Relaxed surfaces of CuPHf2Si2Se (P4/nmm)

Miller indices refer to the conventional cell with roughly a = 3.5 Å, c = 18.0 Å. A slab's termination, or an adsorbate's site, needn't be the most stable one. Unless it was free, the lattice is the bulk crystal's, which may come from another functional.

A (113) slab (10 Cu, 20 Hf, 10 P, 10 Se and 20 Si atoms), relaxed in r2SCAN+rVV10:
70
Lattice="5.0213 0 0 2.5107 19.5303 0 0 0 25.9606" pbc="T T F"
Se 2.511 6.715 7.607
P 2.511 0.043 7.841
Hf 5.021 5.84 7.826
Si 1.266 3.407 7.885
Si 3.755 3.407 7.885
Hf 5.021 0.889 8.338
Cu 3.777 17.656 8.408
Cu 6.265 17.656 8.408
Se 5.021 8.888 8.533
P 5.021 15.665 8.708
Si 3.763 12.306 8.76
Si 6.279 12.306 8.76
Hf 2.511 14.799 8.77
Hf 2.511 9.827 9.122
Hf 2.511 4.94 9.892
Si 1.249 2.486 10.198
Si 3.772 2.486 10.198
P 2.511 18.631 10.179
Se 5.021 5.933 10.361
Hf 5.021 19.525 10.551
Cu 3.784 16.638 10.688
Cu 6.259 16.638 10.688
Hf 5.021 13.793 10.811
Se 2.511 7.866 10.958
Si 3.764 11.315 11.059
Si 6.279 11.315 11.059
P 2.511 14.634 11.246
Hf 5.021 8.817 11.366
Hf 5.021 3.939 12.25
P 5.021 17.662 12.47
Si 1.259 1.488 12.564
Si 3.762 1.488 12.564
Se 2.511 4.918 12.595
Hf 2.511 18.547 12.84
Cu 3.779 15.657 12.98
Cu 6.264 15.657 12.98
Hf 2.511 12.768 13.12
Se 5.021 6.866 13.365
Si 3.77 10.296 13.397
Si 6.273 10.296 13.397
P 5.021 13.653 13.491
Hf 2.511 7.846 13.71
Hf 2.511 2.968 14.595
P 2.511 16.68 14.715
Si 1.253 0.469 14.901
Si 3.768 0.469 14.901
Se 5.021 3.919 15.002
Hf 5.021 17.522 15.149
Cu 3.784 14.676 15.273
Cu 6.259 14.676 15.273
Hf 5.021 11.789 15.41
Se 2.511 5.851 15.599
Si 1.261 9.299 15.763
Si 3.76 9.299 15.763
P 2.511 12.684 15.781
Hf 5.021 6.845 16.069
Hf 5.021 1.958 16.839
Hf 2.511 16.515 17.191
Si 3.763 19.009 17.2
Si 6.279 19.009 17.2
P 5.021 15.65 17.252
Se 2.511 2.896 17.428
Hf 2.511 10.896 17.623
Cu 3.777 13.658 17.553
Cu 6.265 13.658 17.553
Hf 2.511 5.944 18.134
Si 1.245 8.378 18.076
Si 3.777 8.378 18.076
P 5.021 11.742 18.12
Se 5.021 5.069 18.353

A (215) slab (16 Cu, 32 Hf, 16 P, 16 Se and 32 Si atoms), relaxed in r2SCAN+rVV10:
112
Lattice="7.9394 0 0 0 19.691 0 0 0 26.8057" pbc="T T F"
Se 6.791 13.803 7.378
Si 7.684 17.463 7.678
P 5.31 4.811 8.009
Hf 1.041 15.009 8.115
Cu 6.836 3.214 8.201
Si 6.108 8.464 8.166
Hf 0.534 0.312 8.484
Si 2.003 17.658 8.492
P 2.82 1.47 8.591
Hf 7.455 6.079 8.658
Se 3.571 14.522 8.703
Cu 1.289 3.25 8.793
Hf 6.863 10.978 8.858
Si 0.425 8.691 9
Se 1.304 12.154 8.965
Cu 3.67 3.645 9.12
Si 4.345 18.011 9.072
P 1.974 5.434 9.337
Hf 5.947 15.7 9.254
Si 2.789 8.97 9.613
Hf 5.087 0.958 9.809
Hf 4.402 6.666 9.831
Si 6.752 18.324 9.82
P 7.518 2.111 10.025
Cu 5.86 4.032 10.253
Si 5.187 9.308 10.307
Hf 3.552 11.574 10.279
Se 5.933 12.871 10.493
Se 0.35 15.083 10.542
Si 1.188 18.626 10.642
Hf 2.803 16.326 10.759
Cu 0.369 4.312 10.899
P 6.726 6.179 11.027
Si 7.553 9.631 11.123
Hf 2.005 1.574 11.187
Hf 1.219 7.316 11.297
Si 3.589 18.943 11.307
P 4.357 2.786 11.535
Cu 2.794 4.608 11.452
Hf 0.411 12.245 11.652
Si 2.012 9.924 11.811
Se 5.175 15.739 11.879
Se 2.789 13.522 11.96
Si 5.939 19.313 12.058
Hf 7.521 17.059 12.241
Cu 5.13 4.951 12.357
P 3.585 6.783 12.357
Hf 6.721 2.262 12.634
Si 4.367 10.284 12.558
Hf 5.957 8.017 12.753
Si 0.388 19.649 12.805
P 1.182 3.449 12.946
Cu 7.529 5.296 13.115
Hf 5.164 12.894 13.14
Si 6.757 10.628 13.291
Se 1.985 16.413 13.337
Si 2.77 0.255 13.515
Se 7.542 14.162 13.468
Cu 1.998 5.588 13.691
Hf 4.364 17.681 13.666
P 0.406 7.435 13.86
Si 1.2 10.926 14.001
Hf 3.57 2.867 14.053
Si 5.161 0.6 14.247
Hf 2.806 8.622 14.172
P 5.942 4.101 14.448
Cu 4.397 5.933 14.448
Hf 2.006 13.516 14.565
Si 3.588 11.262 14.747
Se 6.738 17.052 14.846
Se 4.353 14.836 14.926
Si 7.515 0.96 14.995
Hf 1.177 18.33 15.154
P 5.17 8.098 15.27
Cu 6.734 6.276 15.353
Hf 0.369 3.567 15.509
Si 5.939 11.632 15.498
Hf 7.522 9.31 15.618
Si 1.974 1.253 15.683
P 2.802 4.705 15.779
Cu 1.219 6.572 15.906
Hf 6.724 14.249 16.047
Si 0.4 11.949 16.163
Se 1.238 15.492 16.263
Se 3.594 17.704 16.312
Si 4.34 1.576 16.499
Hf 5.975 19.001 16.526
Cu 3.667 6.852 16.553
P 2.009 8.772 16.781
Hf 5.125 4.218 16.975
Hf 4.44 9.925 16.997
Si 2.776 12.251 16.986
Si 6.738 1.914 17.193
P 7.553 5.45 17.469
Hf 3.581 14.875 17.552
Cu 5.857 7.239 17.686
Si 5.182 12.564 17.733
Si 1.163 2.193 17.806
Se 0.284 18.421 17.84
Hf 2.664 19.597 17.948
Cu 0.299 7.634 18.013
Hf 2.073 4.805 18.147
Se 5.956 16.052 18.102
P 6.707 9.414 18.215
Hf 1.054 10.572 18.321
Si 7.524 12.916 18.314
Si 3.419 2.42 18.64
Cu 2.692 7.67 18.605
Hf 0.547 15.565 18.691
P 4.217 6.072 18.797
Si 1.843 13.112 19.128
Se 2.736 16.772 19.428

A (111) slab (10 Cu, 20 Hf, 10 P, 10 Se and 20 Si atoms), relaxed in r2SCAN+rVV10:
70
Lattice="5.0213 0 0 2.5107 18.1935 0 0 0 26.9865" pbc="T T F"
P 5.021 1.497 7.55
Hf 2.511 2.229 7.936
Si 3.766 13.164 7.904
Si 6.277 13.164 7.903
Se 2.511 7.546 8.084
Se 5.022 9.77 8.445
Hf 5.021 6.744 8.497
Cu 3.763 17.925 8.544
Cu 6.279 17.925 8.544
Hf 2.511 10.832 8.792
Si 1.251 4.389 9.131
Si 3.771 4.389 9.132
Hf 5.021 15.134 9.416
P 2.51 16.133 9.356
P 2.51 1.079 10.117
Hf 5.021 2.058 10.217
Si 3.769 12.793 10.287
Si 6.273 12.793 10.287
Hf 2.511 6.311 10.736
Se 5.021 7.396 10.94
Cu 3.74 17.48 11.032
Cu 6.302 17.48 11.033
Se 2.511 9.43 11.073
Hf 5.021 10.47 11.206
Si 1.254 4.027 11.685
Si 3.768 4.027 11.686
Hf 2.51 14.763 11.824
P 5.021 15.702 11.983
P 5.021 0.775 12.544
Hf 2.511 1.7 12.693
Si 3.766 12.433 12.801
Si 6.277 12.433 12.801
Hf 5.021 5.965 13.26
Se 2.511 6.998 13.369
Cu 3.767 17.154 13.493
Cu 6.276 17.154 13.493
Se 5.021 9.117 13.617
Hf 2.511 10.15 13.727
Si 1.255 3.681 14.186
Si 3.766 3.681 14.185
Hf 5.021 14.415 14.293
P 2.511 15.34 14.443
P 2.511 0.413 15.004
Hf 5.021 1.351 15.162
Si 3.764 12.087 15.301
Si 6.278 12.087 15.301
Hf 2.511 5.645 15.78
Se 5.021 6.685 15.913
Se 2.511 8.719 16.047
Cu 3.74 16.828 15.954
Cu 6.303 16.828 15.954
Hf 5.021 9.804 16.251
Si 1.258 3.321 16.7
Si 3.763 3.321 16.7
Hf 2.511 14.057 16.77
P 5.022 15.035 16.87
Hf 2.511 0.981 17.57
P 2.511 18.175 17.63
Si 3.761 11.726 17.855
Si 6.281 11.726 17.855
Hf 5.021 5.283 18.194
Cu 3.764 16.384 18.442
Cu 6.28 16.383 18.442
Se 2.51 6.345 18.542
Hf 2.511 9.37 18.489
Se 5.021 8.569 18.903
Si 1.255 2.951 19.083
Si 3.766 2.951 19.083
Hf 5.021 13.886 19.051
P 2.511 14.618 19.436

A (102) slab (8 Cu, 16 Hf, 8 P, 8 Se and 16 Si atoms), relaxed in r2SCAN+rVV10:
56
Lattice="3.5506 0 0 0 19.3682 0 0 0 27.7485" pbc="T T F"
P 2.663 14.332 7.542
Se 2.663 5.328 7.604
Si 2.663 10.537 7.994
Si 2.663 1.497 8.102
Cu 0.888 15.622 8.156
Hf 0.888 12.717 8.82
Hf 0.888 3.731 8.877
Hf 2.663 8.02 8.997
Hf 2.663 18.325 9.136
Si 0.888 10.058 9.621
Si 0.888 0.991 9.708
Cu 2.663 15.131 9.797
Se 0.888 6.433 10.204
P 0.888 16.733 10.232
P 2.663 12.905 10.791
Se 2.663 3.839 10.954
Si 2.663 9.41 11.367
Cu 0.888 14.461 11.394
Si 2.663 0.244 11.455
Hf 0.888 2.212 12.24
Hf 2.663 6.789 12.24
Hf 0.888 11.404 12.168
Hf 2.663 16.928 12.263
Si 0.888 8.774 13.012
Cu 2.663 13.815 13.044
Si 0.888 18.928 13.061
Se 0.888 5.14 13.468
P 0.888 15.37 13.581
P 2.663 11.65 14.167
Se 2.663 2.513 14.281
Si 2.663 8.092 14.688
Cu 0.888 13.205 14.704
Si 2.663 18.246 14.736
Hf 0.888 0.863 15.508
Hf 2.663 5.44 15.508
Hf 0.888 10.092 15.485
Hf 2.663 15.616 15.58
Si 0.888 7.408 16.293
Cu 2.663 12.56 16.354
Si 0.888 17.611 16.381
Se 0.888 3.813 16.795
P 0.888 14.115 16.957
Se 2.663 1.22 17.545
P 2.663 10.287 17.517
Si 2.663 6.662 18.04
Cu 0.888 11.889 17.951
Si 2.663 16.962 18.128
Hf 0.888 8.695 18.612
Hf 0.888 19 18.751
Hf 2.663 3.921 18.872
Hf 2.663 14.303 18.929
Si 0.888 6.155 19.646
Cu 2.663 11.398 19.593
Si 0.888 16.484 19.755
Se 0.888 2.324 20.145
P 0.888 12.689 20.207

A (112) slab (10 Cu, 20 Hf, 10 P, 10 Se and 20 Si atoms), relaxed in r2SCAN+rVV10 with the first 24 atoms held:
70
Lattice="5.0213 0 0 0 18.706 0 0 0 26.5698" pbc="T T F"
Si 1.255 3.17 11.177
Si 3.766 3.17 11.177
Se 2.511 8.752 11.43
P 0 18.58 11.562
Hf 0 9.785 11.718
Hf 2.511 0.779 11.814
Cu 1.255 16.684 12.337
Cu 3.766 16.684 12.337
Hf 2.511 13.884 12.86
Hf 0 4.878 12.956
P 0 14.788 13.112
Se 2.511 5.91 13.244
Si 1.255 11.493 13.497
Si 3.766 11.493 13.497
Si 1.255 2.496 13.596
Si 3.766 2.496 13.596
Se 0 8.078 13.848
P 2.511 17.906 13.981
Hf 2.511 9.111 14.136
Hf 0 0.105 14.233
Cu 1.255 16.01 14.756
Cu 3.766 16.01 14.756
Hf 0 13.21 15.278
Hf 2.511 4.204 15.375
Cu 1.241 17.918 7.725
Cu 3.781 17.918 7.725
P 0 16.012 7.958
Se 2.511 7.139 8.149
Hf 2.511 15.213 8.258
Hf 0 6.279 8.451
Si 1.255 12.796 8.607
Si 3.766 12.796 8.607
Si 1.262 3.861 8.75
Si 3.76 3.861 8.75
P 2.511 0.651 8.941
Se 0 9.423 8.879
Hf 2.511 10.399 9.337
Hf 0 1.452 9.457
Cu 1.262 17.342 10.006
Cu 3.76 17.342 10.006
Hf 0 14.572 10.458
Hf 2.511 5.583 10.578
P 2.511 15.432 10.733
Se 0 6.676 10.945
Si 1.258 12.168 11.033
Si 3.763 12.168 11.033
P 2.511 14.146 15.568
Se 0 5.25 15.677
Si 1.257 10.774 15.954
Si 3.764 10.774 15.954
Si 1.249 1.825 16.057
Si 3.773 1.825 16.057
Se 2.511 7.291 16.141
P 0 17.214 16.327
Hf 0 8.363 16.519
Hf 2.511 18.126 16.628
Cu 1.258 15.279 17.344
Cu 3.764 15.279 17.344
Hf 2.511 12.542 17.607
Hf 0 3.599 17.764
P 0 13.381 17.997
Se 2.511 4.578 18.226
Si 1.245 10.098 18.349
Si 3.777 10.098 18.349
Si 1.252 1.213 18.469
Si 3.769 1.213 18.469
Hf 2.511 7.667 18.641
Hf 0 17.458 18.765
Se 0 6.805 18.946
P 2.511 16.66 18.865

A (112) slab (10 Cu, 20 Hf, 10 P, 10 Se and 20 Si atoms), relaxed in r2SCAN+rVV10:
70
Lattice="5.0213 0 0 0 18.706 0 0 0 27.0925" pbc="T T F"
Cu 1.021 17.964 7.934
Se 2.513 7.246 8.119
P 5.009 15.985 8.071
Hf 2.503 15.205 8.348
Hf 0.002 6.388 8.426
Si 1.268 12.772 8.622
Si 3.776 12.783 8.62
Si 3.758 3.972 8.749
Si 1.265 3.975 8.756
Se 0.007 9.41 8.789
P 2.508 0.632 8.999
Hf 2.519 10.376 9.275
Hf 5.017 1.559 9.493
Cu 3.92 17.472 9.616
Cu 1.457 17.383 10.129
Hf 0.026 14.538 10.491
Hf 2.509 5.708 10.58
P 2.54 15.426 10.806
Se 0 6.74 10.938
Si 1.268 12.107 11.027
Si 3.773 12.112 11.022
Si 1.243 3.307 11.165
Si 3.763 3.305 11.164
Se 2.515 8.689 11.338
P 5.014 18.616 11.513
Hf 0.005 9.686 11.624
Hf 2.495 0.865 11.787
Cu 3.768 16.745 12.315
Cu 1.233 16.689 12.4
Hf 2.519 13.802 12.9
Hf 5.017 4.981 13.034
P 0.007 14.742 13.131
Se 2.508 5.985 13.267
Si 1.259 11.402 13.474
Si 3.777 11.402 13.474
Si 1.252 2.587 13.619
Si 3.755 2.586 13.618
Se 0.003 8.004 13.825
P 2.504 17.953 13.962
Hf 2.515 9.008 14.059
Hf 5.013 0.186 14.193
Cu 1.278 16.006 14.692
Cu 3.764 15.95 14.778
Hf 0.016 13.123 15.305
Hf 2.505 4.302 15.469
P 2.518 14.078 15.579
Se 5.017 5.299 15.755
Si 1.268 10.681 15.928
Si 3.769 10.683 15.929
Si 1.243 1.882 16.065
Si 3.759 1.877 16.07
Se 2.51 7.248 16.154
P 4.992 17.268 16.286
Hf 0.001 8.281 16.512
Hf 2.485 18.156 16.601
Cu 1.054 15.312 16.963
Cu 3.612 15.223 17.477
Hf 2.515 12.429 17.6
Hf 5.013 3.612 17.818
P 0.003 13.356 18.094
Se 2.504 4.578 18.303
Si 1.246 10.014 18.336
Si 3.774 10.017 18.343
Si 1.243 1.216 18.47
Si 3.756 1.205 18.472
Hf 2.509 7.601 18.667
Hf 0.007 17.49 18.745
Se 5.019 6.742 18.974
P 2.523 16.709 19.021
Cu 1.489 14.73 19.159

A (113) slab (10 Cu, 20 Hf, 10 P, 10 Se and 20 Si atoms), relaxed in r2SCAN+rVV10:
70
Lattice="5.0213 0 0 2.5107 19.5303 0 0 0 26.5822" pbc="T T F"
Se 2.5 10.019 7.738
P 2.528 16.557 7.809
Si 6.264 13.336 7.949
Cu 6.49 18.514 7.918
Si 3.756 13.348 7.952
Hf 5.034 15.765 7.983
Hf 5.009 10.924 8.312
Se 2.51 6.62 9.09
P 2.508 0.165 9.192
Hf 5.021 5.781 9.277
Si 1.271 3.408 9.372
Si 3.752 3.409 9.382
Cu 3.635 17.752 9.584
Hf 5.026 0.97 9.814
Se 5.015 8.822 10.016
Hf 2.485 14.808 10.026
Cu 6.115 17.63 10.03
Si 3.757 12.335 10.249
Si 6.263 12.33 10.251
P 4.992 15.625 10.449
Hf 2.503 9.827 10.469
Hf 2.513 4.94 11.41
P 2.523 18.641 11.6
Si 1.257 2.496 11.699
Si 3.781 2.498 11.701
Se 5.022 5.915 11.817
Hf 2.528 0.01 11.991
Cu 3.76 16.689 12.133
Cu 6.29 16.635 12.2
Hf 5.011 13.737 12.31
Se 2.507 7.836 12.404
Si 6.274 11.271 12.549
Si 3.752 11.271 12.551
P 2.503 14.62 12.661
Hf 5.016 8.81 12.818
Hf 5.027 3.943 13.764
P 5.028 17.662 13.921
Si 1.269 1.481 14.032
Si 3.769 1.481 14.033
Se 2.514 4.916 14.178
Hf 2.521 18.546 14.272
Cu 3.772 15.594 14.45
Cu 6.263 15.647 14.382
Hf 2.494 12.742 14.591
Se 5.021 6.838 14.765
Si 3.765 10.256 14.883
Si 6.261 10.255 14.881
P 5.009 13.642 14.983
Hf 2.508 7.813 15.172
Hf 2.518 2.925 16.113
P 2.54 16.658 16.134
Si 1.265 0.418 16.333
Si 3.779 0.423 16.331
Se 5.028 3.931 16.566
Cu 6.439 14.653 16.552
Hf 5.047 17.474 16.556
Hf 5.017 11.782 16.769
Cu 3.897 14.53 16.999
Si 1.27 9.343 17.2
Si 3.75 9.345 17.21
Hf 5.021 6.971 17.305
P 2.513 12.588 17.391
Se 2.511 6.132 17.492
Hf 5.033 1.828 18.271
Hf 2.498 16.517 18.599
Si 3.776 18.935 18.63
Si 6.29 18.947 18.634
Cu 6.063 13.769 18.664
Se 2.521 2.734 18.844
P 5.004 15.726 18.773

A (103) slab (8 Cu, 16 Hf, 8 P, 8 Se and 16 Si atoms), relaxed in r2SCAN+rVV10:
56
Lattice="3.5506 0 0 0 20.9323 0 0 0 27.038" pbc="T T F"
Si 2.663 3.681 7.517
Se 2.663 7.536 7.526
Hf 2.663 1.04 8.196
Cu 2.663 18.76 8.395
Hf 0.888 5.783 8.568
Si 2.663 12.667 8.738
P 2.663 16.455 8.843
P 0.888 20.16 8.799
Si 0.888 2.958 9.036
Hf 2.663 10.014 9.312
Cu 0.888 17.712 9.729
Hf 0.888 14.686 9.91
Se 0.888 8.24 10.245
Si 0.888 11.918 10.262
Se 2.663 5.568 10.645
Si 2.663 1.919 10.66
Hf 2.663 20.05 11.009
Cu 2.663 16.879 11.245
Hf 0.888 3.756 11.706
Si 2.663 10.967 11.873
P 2.663 14.54 11.899
Si 0.888 0.972 12.105
P 0.888 18.322 12.056
Hf 2.663 8.228 12.311
Cu 0.888 15.962 12.756
Hf 0.888 12.807 12.987
Se 0.888 6.396 13.279
Si 0.888 10.066 13.386
Si 2.663 0.026 13.652
Se 2.663 3.696 13.759
Hf 2.663 18.217 14.051
Cu 2.663 15.061 14.283
Hf 0.888 1.864 14.727
Si 2.663 9.119 14.933
P 2.663 12.702 14.982
P 0.888 16.483 15.139
Si 0.888 20.057 15.165
Hf 2.663 6.335 15.332
Cu 0.888 14.145 15.793
Hf 0.888 10.974 16.029
Se 0.888 4.523 16.393
Si 0.888 8.172 16.378
Se 2.663 1.851 16.794
Si 2.663 19.106 16.776
Hf 2.663 16.337 17.128
Cu 2.663 13.311 17.309
Hf 0.888 0.078 17.726
Si 2.663 7.134 18.002
P 2.663 10.864 18.239
P 0.888 14.569 18.195
Si 0.888 18.357 18.3
Hf 2.663 4.309 18.47
Cu 0.888 12.264 18.643
Hf 0.888 9.051 18.842
Se 0.888 2.555 19.512
Si 0.888 6.411 19.521

A (216) slab (16 Cu, 32 Hf, 16 P, 16 Se and 32 Si atoms), relaxed in r2SCAN+rVV10:
112
Lattice="7.9394 0 0 -3.1758 20.3831 0 0 0 25.7008" pbc="T T F"
Si 2.925 9.55 7.435
P 2.128 5.934 7.534
Se 0.465 16.082 7.511
Si 1.377 19.546 7.685
Cu 3.668 4.357 7.822
Se -1.938 13.298 7.936
Hf 3.728 12.027 7.986
Hf 4.289 7.217 8.073
Si 5.198 9.818 8.222
Hf 2.652 17.211 8.24
Hf 5.285 1.684 8.364
P -0.348 2.749 8.391
Cu 6.042 4.532 8.393
Si 3.611 19.768 8.54
Cu 0.484 4.93 8.768
P 6.756 6.712 8.802
Si -0.386 10.214 8.789
Se 5.131 16.656 8.92
Si -2.001 20.095 9.095
Hf 1.222 7.937 9.197
Hf 0.337 12.869 9.242
Se 2.755 14.19 9.229
Hf -0.41 17.825 9.372
Si 1.991 10.594 9.49
Hf 1.927 2.356 9.639
Si 3.589 0.064 9.814
P 4.348 3.527 9.803
Cu 2.705 5.379 9.821
Si 4.382 10.973 10.285
P 3.552 7.572 10.418
Cu 5.149 5.73 10.452
Hf 5.17 13.66 10.535
Si 5.95 0.418 10.627
Hf 5.989 8.706 10.617
Se -0.411 14.989 10.749
Se 1.935 17.258 10.68
Si -1.164 11.353 10.907
Hf 4.378 18.515 10.89
Hf 6.773 3.059 10.967
Cu -0.38 6.07 10.991
P 1.187 4.276 11.216
Si 0.422 0.761 11.272
Si 1.187 11.784 11.612
P 0.413 8.288 11.7
Cu 1.964 6.481 11.845
Si 2.769 1.171 11.984
Hf 2.777 9.529 12.004
Hf 1.969 14.441 11.971
Se -1.175 17.985 12.009
Se 4.364 15.75 12.172
Si 3.573 12.189 12.311
Hf 1.178 19.315 12.327
Hf 3.547 3.845 12.357
P 5.948 5.046 12.561
Cu 4.354 6.881 12.567
Si 5.159 1.56 12.708
Si 5.957 12.541 12.993
Cu 6.761 7.22 13.134
P 5.167 9.056 13.14
Hf -0.371 10.257 13.344
Si 7.542 1.913 13.389
Hf -1.178 15.17 13.374
Se 3.575 18.735 13.529
Hf 0.399 4.573 13.697
Si 0.407 12.931 13.716
Se 1.175 16.5 13.692
Hf -1.969 20.043 13.73
Cu 1.212 7.62 13.856
P 2.763 5.813 14
Si 1.989 2.318 14.089
Si 2.753 13.34 14.429
P 1.989 9.825 14.484
Cu 3.556 8.031 14.71
Hf 4.343 11.043 14.734
Si 4.34 2.749 14.794
Hf 3.561 15.97 14.811
Se -1.935 17.226 15.02
Se 0.411 19.495 14.952
Hf 5.126 5.396 15.083
Si 5.166 13.683 15.074
Hf 5.945 0.441 15.166
Cu 5.966 8.372 15.249
P -0.376 6.529 15.283
Si 6.733 3.129 15.416
Cu 0.471 8.723 15.88
P -1.172 10.574 15.898
Si -0.413 14.037 15.887
Hf 1.249 11.745 16.062
Si 1.184 3.508 16.211
Hf 0.41 16.66 16.329
Hf 2.839 1.232 16.459
Hf 1.954 6.165 16.504
Se -2.755 20.295 16.472
Si 2.001 14.389 16.606
Se 2.808 17.829 16.781
Si 3.562 3.888 16.912
P 4.359 7.39 16.899
Cu 2.691 9.171 16.933
Si 4.329 14.717 17.161
Cu 5.073 9.569 17.308
P 3.524 11.353 17.31
Hf 5.83 12.418 17.336
Si 5.917 4.284 17.479
Hf -2.652 17.273 17.461
Hf 6.826 6.884 17.628
Hf 7.387 2.074 17.715
Se 5.114 0.803 17.765
Cu -0.492 9.744 17.879
Si -1.377 14.938 18.016
P 1.048 8.167 18.167
Se -0.465 18.403 18.189
Si 0.251 4.552 18.266
